Relaxed structures: Pm-3m TiIr3(100) on Fm-3m TiN(100)

5 cells of TiIr3(100) on 8 of TiN(100), with [02-1] along [001]; the film is strained by −1.4% and −1.4% in the plane and +1.2% along its normal. The learned potential PET-MAD placed the film on the substrate, for up to three pairs of terminations. DFT then relaxed up to 6 Å on each side of the interface, with the rest of the substrate held and the rest of the film rigid, and the same atoms of each slab alone.

The interface (45 Ir, 48 N and 63 Ti atoms), relaxed in r2SCAN+rVV10:
156
Lattice="5.9858 5.9858 0 -5.9858 5.9858 0 0 0 35.84" pbc="T T F"
N -2.991 2.993 6.673
N 0.001 2.993 6.673
N -5.984 5.985 6.673
N -2.992 5.985 6.673
N 0.001 5.985 6.673
N 2.994 5.985 6.673
N -2.992 8.978 6.673
N 0.001 8.978 6.673
Ti -1.496 4.487 6.856
Ti 1.496 4.487 6.856
Ti -4.489 7.48 6.856
Ti -1.496 7.48 6.856
Ti 1.496 7.48 6.856
Ti 4.489 7.48 6.856
Ti -1.496 10.473 6.856
Ti 1.496 10.473 6.856
N -1.497 4.488 8.837
N 1.496 4.488 8.837
N -4.49 7.481 8.837
N -1.497 7.481 8.837
N 1.496 7.481 8.837
N 4.489 7.481 8.837
N -1.497 10.473 8.837
N 1.496 10.473 8.837
Ti -0.002 2.991 8.857
Ti 2.991 2.991 8.857
Ti -2.995 5.984 8.857
Ti -0.002 5.984 8.857
Ti 2.991 5.984 8.857
Ti 5.984 5.984 8.857
Ti -0.002 8.977 8.857
Ti 2.991 8.977 8.857
Ti 1.494 1.496 10.937
Ti -1.499 4.489 10.937
Ti 1.494 4.489 10.937
Ti 4.487 4.489 10.937
Ti -1.499 7.482 10.937
Ti 1.494 7.482 10.937
Ti 4.487 7.482 10.937
Ti 1.494 10.475 10.937
N -0.001 2.992 10.966
N 2.992 2.992 10.966
N -2.993 5.984 10.966
N -0.001 5.984 10.966
N 2.992 5.984 10.966
N 5.985 5.984 10.966
N -0.001 8.977 10.966
N 2.992 8.977 10.966
Ti -0.001 0.001 13.074
N 1.497 1.498 13.053
Ti -0.003 2.994 13.087
Ti 2.991 2.991 13.078
N -1.5 4.488 13.059
N 1.496 4.486 13.059
N 4.486 4.487 13.052
Ti -2.991 5.987 13.086
Ti -0.001 5.987 13.085
Ti 2.99 5.985 13.086
N -1.499 7.484 13.06
N 1.498 7.483 13.059
N 4.486 7.484 13.053
Ti -0.001 8.974 13.086
Ti 2.991 8.977 13.078
N 1.496 10.473 13.052
Ti 1.471 1.493 15.165
N -2.994 2.993 15.206
N -0.001 2.992 15.213
N 2.992 2.993 15.206
Ti -4.494 4.513 15.163
Ti -1.488 4.481 15.178
Ti 1.503 4.498 15.177
N -2.995 5.985 15.213
N -0.001 5.986 15.238
N 2.993 5.986 15.213
N 5.985 5.985 15.249
Ti -1.506 7.472 15.178
Ti 1.486 7.49 15.177
Ti 4.492 7.459 15.164
N -0.002 8.98 15.213
Ti -1.474 10.479 15.163
N 1.481 1.523 17.279
Ti -0.01 2.975 17.297
N -4.463 4.503 17.274
N -1.478 4.46 17.318
N 1.526 4.509 17.318
Ti -3.01 5.992 17.298
Ti 3.013 5.977 17.296
N -1.527 7.463 17.318
N 1.477 7.512 17.317
N 4.462 7.468 17.28
Ti 0.004 8.998 17.296
N -1.483 10.449 17.275
Ti 2.99 2.992 17.356
Ti 0.001 5.988 17.383
Ti 2.988 8.979 17.356
Ti -5.984 5.986 17.516
Ir -0.743 4.241 19.444
Ir 1.758 5.242 19.442
Ir -1.747 6.742 19.442
Ir 0.756 7.746 19.44
Ir 0.64 1.811 19.506
Ir -4.175 5.361 19.513
Ir 4.188 6.627 19.504
Ir -0.626 10.174 19.511
Ir -2.985 3 19.815
Ir 3 3.001 19.815
Ir 0.006 5.993 21.415
Ti 0.006 0.007 21.462
Ir -1.098 2.396 21.453
Ti 1.16 3.617 21.528
Ti -2.369 4.838 21.529
Ir 3.602 4.889 21.452
Ir -3.587 7.099 21.453
Ti 2.382 7.147 21.528
Ti -1.148 8.367 21.529
Ir 1.113 9.586 21.453
Ir 0.619 1.795 23.428
Ir -2.986 3 23.392
Ir 3 3 23.392
Ir -0.591 4.197 23.423
Ir -4.191 5.38 23.427
Ir 1.803 5.395 23.423
Ir -1.789 6.59 23.424
Ir 4.205 6.605 23.427
Ir 0.604 7.788 23.423
Ir -0.606 10.191 23.427
Ti 0.005 0.008 25.321
Ti 1.202 3.599 25.321
Ti -2.389 4.796 25.321
Ti 2.399 7.191 25.321
Ti -1.192 8.388 25.321
Ir -1.19 2.401 25.378
Ir 3.599 4.795 25.378
Ir 0.007 5.993 25.378
Ir -3.584 7.19 25.378
Ir 1.204 9.584 25.378
Ir 0.609 1.8 27.317
Ir -2.983 2.998 27.317
Ir -0.588 4.197 27.318
Ir -4.18 5.394 27.318
Ir 1.806 5.392 27.317
Ir -1.786 6.589 27.317
Ir 4.2 6.591 27.318
Ir 0.609 7.789 27.318
Ir -2.983 8.986 27.318
Ir -0.588 10.181 27.317
Ti 0.008 0.008 29.138
Ti 1.205 3.599 29.138
Ti -2.387 4.796 29.138
Ti 2.402 7.191 29.138
Ti -1.189 8.388 29.138
Ir -1.184 2.398 29.245
Ir 3.605 4.792 29.245
Ir 0.013 5.99 29.245
Ir -3.578 7.187 29.245
Ir 1.21 9.581 29.245

The strained slab of Pm-3m TiIr3(100) alone (45 Ir and 15 Ti atoms), relaxed in r2SCAN+rVV10:
60
Lattice="5.9858 5.9858 0 -5.9858 5.9858 0 0 0 23.04" pbc="T T F"
Ir 0.607 1.803 6.699
Ir -2.984 3 6.699
Ir 2.998 3.005 6.698
Ir -0.594 4.202 6.698
Ir -4.185 5.399 6.698
Ir 1.804 5.394 6.699
Ir -1.787 6.592 6.699
Ir 4.195 6.596 6.698
Ir 0.604 7.793 6.698
Ir -0.59 10.183 6.699
Ti 0.007 0.01 8.538
Ti 1.204 3.601 8.538
Ti -2.387 4.798 8.538
Ti 2.401 7.193 8.538
Ti -1.19 8.39 8.538
Ir -1.189 2.404 8.561
Ir 3.599 4.798 8.561
Ir 0.008 5.995 8.561
Ir -3.584 7.193 8.561
Ir 1.205 9.587 8.561
Ir 0.606 1.806 10.515
Ir -2.986 3.003 10.515
Ir 3 3.002 10.515
Ir -0.592 4.2 10.515
Ir -4.183 5.397 10.515
Ir 1.803 5.397 10.515
Ir -1.788 6.594 10.515
Ir 4.197 6.594 10.515
Ir 0.605 7.791 10.515
Ir -0.591 10.186 10.515
Ti 0.005 0.011 12.408
Ti 1.202 3.602 12.408
Ti -2.389 4.799 12.408
Ti 2.399 7.193 12.408
Ti -1.192 8.391 12.408
Ir -1.19 2.404 12.465
Ir 3.599 4.798 12.465
Ir 0.007 5.995 12.465
Ir -3.584 7.192 12.465
Ir 1.205 9.587 12.465
Ir 0.609 1.803 14.404
Ir -2.982 3 14.404
Ir 3.003 3.003 14.405
Ir -0.588 4.2 14.405
Ir -4.18 5.397 14.405
Ir 1.806 5.395 14.404
Ir -1.785 6.592 14.404
Ir 4.2 6.594 14.405
Ir 0.609 7.791 14.405
Ir -0.588 10.183 14.404
Ti 0.008 0.01 16.225
Ti 1.205 3.602 16.225
Ti -2.386 4.799 16.225
Ti 2.402 7.193 16.225
Ti -1.189 8.39 16.225
Ir -1.184 2.401 16.332
Ir 3.605 4.795 16.332
Ir 0.013 5.992 16.332
Ir -3.578 7.189 16.332
Ir 1.21 9.584 16.332

The interface (45 Ir, 48 N and 63 Ti atoms), relaxed in r2SCAN+rVV10:
156
Lattice="5.9858 5.9858 0 -5.9858 5.9858 0 0 0 35.84" pbc="T T F"
N -2.991 2.993 6.647
N 0.001 2.993 6.647
N -5.984 5.985 6.647
N -2.992 5.985 6.647
N 0.001 5.985 6.647
N 2.994 5.985 6.647
N -2.992 8.978 6.647
N 0.001 8.978 6.647
Ti -1.496 4.487 6.83
Ti 1.496 4.487 6.83
Ti -4.489 7.48 6.83
Ti -1.496 7.48 6.83
Ti 1.496 7.48 6.83
Ti 4.489 7.48 6.83
Ti -1.496 10.473 6.83
Ti 1.496 10.473 6.83
Ti -0.002 2.991 8.831
Ti 2.991 2.991 8.831
N -1.497 4.488 8.811
N 1.496 4.488 8.811
Ti -2.995 5.984 8.831
Ti -0.002 5.984 8.831
Ti 2.991 5.984 8.831
Ti 5.984 5.984 8.831
N -4.49 7.481 8.811
N -1.497 7.481 8.811
N 1.496 7.481 8.811
N 4.489 7.481 8.811
Ti -0.002 8.977 8.831
Ti 2.991 8.977 8.831
N -1.497 10.473 8.811
N 1.496 10.473 8.811
Ti 1.494 1.496 10.911
N -0.001 2.992 10.941
N 2.992 2.992 10.941
Ti -1.499 4.489 10.911
Ti 1.494 4.489 10.911
Ti 4.487 4.489 10.911
N -2.993 5.984 10.941
N -0.001 5.984 10.941
N 2.992 5.984 10.941
N 5.985 5.984 10.941
Ti -1.499 7.482 10.911
Ti 1.494 7.482 10.911
Ti 4.487 7.482 10.911
N -0.001 8.977 10.941
N 2.992 8.977 10.941
Ti 1.494 10.475 10.911
N 1.495 1.495 13.006
Ti -2.966 3.001 13.05
N -4.489 4.495 13.038
N 1.493 4.483 13.038
N -1.492 7.48 13.038
N 1.495 7.481 13.006
N 4.482 7.483 13.038
Ti -0.011 3.021 13.051
N -1.499 4.489 13.052
N 4.487 4.489 13.055
Ti -2.986 5.956 13.05
Ti -0.031 5.976 13.051
Ti 2.973 5.966 13.059
Ti 5.966 6.002 13.058
Ti -2.975 8.96 13.059
Ti 0.017 8.998 13.058
Ti 1.493 1.497 15.146
Ti 1.494 7.482 15.146
N -3.003 3.007 15.196
N -0.017 2.984 15.197
Ti -4.483 4.516 15.171
Ti -1.497 4.486 15.183
Ti 1.487 4.462 15.172
Ti 4.488 4.489 15.179
N -2.979 5.993 15.195
N 0.006 5.97 15.196
N 2.98 5.971 15.177
N 5.969 5.996 15.177
Ti -1.472 7.473 15.171
Ti 4.46 7.489 15.172
N -2.98 8.967 15.177
N 0.01 8.993 15.177
N 1.497 1.496 17.103
N 1.494 7.481 17.104
Ti -0.095 0.107 17.266
N 4.488 4.487 17.3
Ti 2.882 5.889 17.265
Ti -2.897 8.866 17.264
Ti 0.109 9.073 17.265
Ti 0.054 2.998 17.377
N 1.533 4.391 17.366
N -1.497 4.485 17.361
N -4.529 4.59 17.357
Ti -3.047 5.978 17.375
Ti -0.01 6.039 17.372
N 4.389 7.442 17.362
N -1.398 7.518 17.36
Ti 2.996 8.923 17.38
Ir -1.492 10.465 19.361
Ti -1.493 4.479 19.595
Ir -0.258 2.08 19.679
Ti -5.008 5.605 19.74
Ir 0.91 5.707 19.673
Ir -2.721 6.875 19.679
Ti 3.366 6.944 19.745
Ti -0.355 7.997 19.745
Ir 2.1 9.229 19.685
Ti 2.031 3.341 19.75
Ir 2.735 5.074 21.546
Ir 5.095 6.237 21.546
Ir -4.482 7.468 21.548
Ir 1.503 7.466 21.547
Ir -2.086 8.7 21.547
Ir 0.272 9.864 21.546
Ir -2.087 2.693 21.571
Ir 0.294 3.878 21.57
Ir -3.272 5.075 21.569
Ir -0.89 6.258 21.568
Ir -0.289 2.071 23.521
Ti 2.102 3.281 23.537
Ti -5.08 5.67 23.538
Ir 0.916 5.675 23.521
Ir -2.688 6.88 23.521
Ti 3.303 6.87 23.537
Ti -0.294 8.066 23.538
Ir 2.092 9.261 23.521
Ir -1.489 10.461 23.535
Ti -1.489 4.476 23.557
Ir -2.088 2.679 25.462
Ir 0.307 3.877 25.462
Ir -3.284 5.074 25.462
Ir 2.701 5.073 25.462
Ir -0.89 6.271 25.462
Ir 5.096 6.272 25.462
Ir -4.482 7.468 25.462
Ir 1.505 7.469 25.462
Ir -2.087 8.666 25.462
Ir 0.307 9.862 25.462
Ir -0.293 2.081 27.425
Ti 2.103 3.279 27.39
Ti -1.489 4.476 27.39
Ti -5.08 5.673 27.39
Ir 0.905 5.673 27.425
Ir -2.687 6.87 27.425
Ti 3.3 6.871 27.39
Ti -0.292 8.068 27.39
Ir 2.102 9.264 27.425
Ir -1.49 10.461 27.425
Ir -2.086 2.683 29.263
Ir 0.311 3.875 29.263
Ir -3.28 5.072 29.263
Ir 2.703 5.077 29.263
Ir -0.889 6.274 29.263
Ir 5.1 6.269 29.263
Ir -4.48 7.471 29.263
Ir 1.508 7.467 29.263
Ir -2.083 8.664 29.263
Ir 0.308 9.866 29.263

The strained slab of Pm-3m TiIr3(100) alone (45 Ir and 15 Ti atoms), relaxed in r2SCAN+rVV10:
60
Lattice="5.9858 5.9858 0 -5.9858 5.9858 0 0 0 23.04" pbc="T T F"
Ir -0.289 2.079 6.728
Ir 0.908 5.671 6.728
Ir -2.683 6.868 6.728
Ir 2.105 9.263 6.728
Ir -1.486 10.46 6.728
Ti 2.103 3.279 6.817
Ti -1.489 4.476 6.817
Ti -5.08 5.673 6.817
Ti 3.3 6.87 6.817
Ti -0.292 8.068 6.817
Ir -2.086 2.68 8.635
Ir 0.308 3.876 8.635
Ir -3.283 5.074 8.635
Ir 2.703 5.074 8.635
Ir -0.889 6.271 8.635
Ir 5.097 6.271 8.635
Ir -4.48 7.468 8.635
Ir 1.505 7.468 8.635
Ir -2.086 8.665 8.635
Ir 0.308 9.863 8.635
Ir -0.29 2.081 10.59
Ti 2.104 3.278 10.619
Ti -1.488 4.476 10.619
Ti -5.079 5.673 10.619
Ir 0.907 5.673 10.59
Ir -2.685 6.87 10.59
Ti 3.301 6.87 10.619
Ti -0.29 8.067 10.619
Ir 2.104 9.264 10.59
Ir -1.487 10.461 10.59
Ir -2.087 2.679 12.531
Ir 0.308 3.877 12.531
Ir -3.283 5.074 12.531
Ir 2.702 5.073 12.531
Ir -0.889 6.271 12.531
Ir 5.097 6.271 12.531
Ir -4.481 7.468 12.531
Ir 1.506 7.469 12.531
Ir -2.086 8.666 12.531
Ir 0.308 9.862 12.531
Ir -0.292 2.081 14.495
Ti 2.104 3.279 14.46
Ti -1.488 4.476 14.46
Ti -5.079 5.673 14.46
Ir 0.906 5.673 14.495
Ir -2.686 6.87 14.495
Ti 3.301 6.87 14.46
Ti -0.291 8.068 14.46
Ir 2.103 9.264 14.495
Ir -1.489 10.461 14.495
Ir -2.085 2.683 16.332
Ir 0.312 3.875 16.332
Ir -3.279 5.072 16.332
Ir 2.704 5.077 16.332
Ir -0.888 6.274 16.332
Ir 5.101 6.269 16.332
Ir -4.479 7.471 16.332
Ir 1.509 7.467 16.332
Ir -2.082 8.664 16.332
Ir 0.309 9.866 16.332
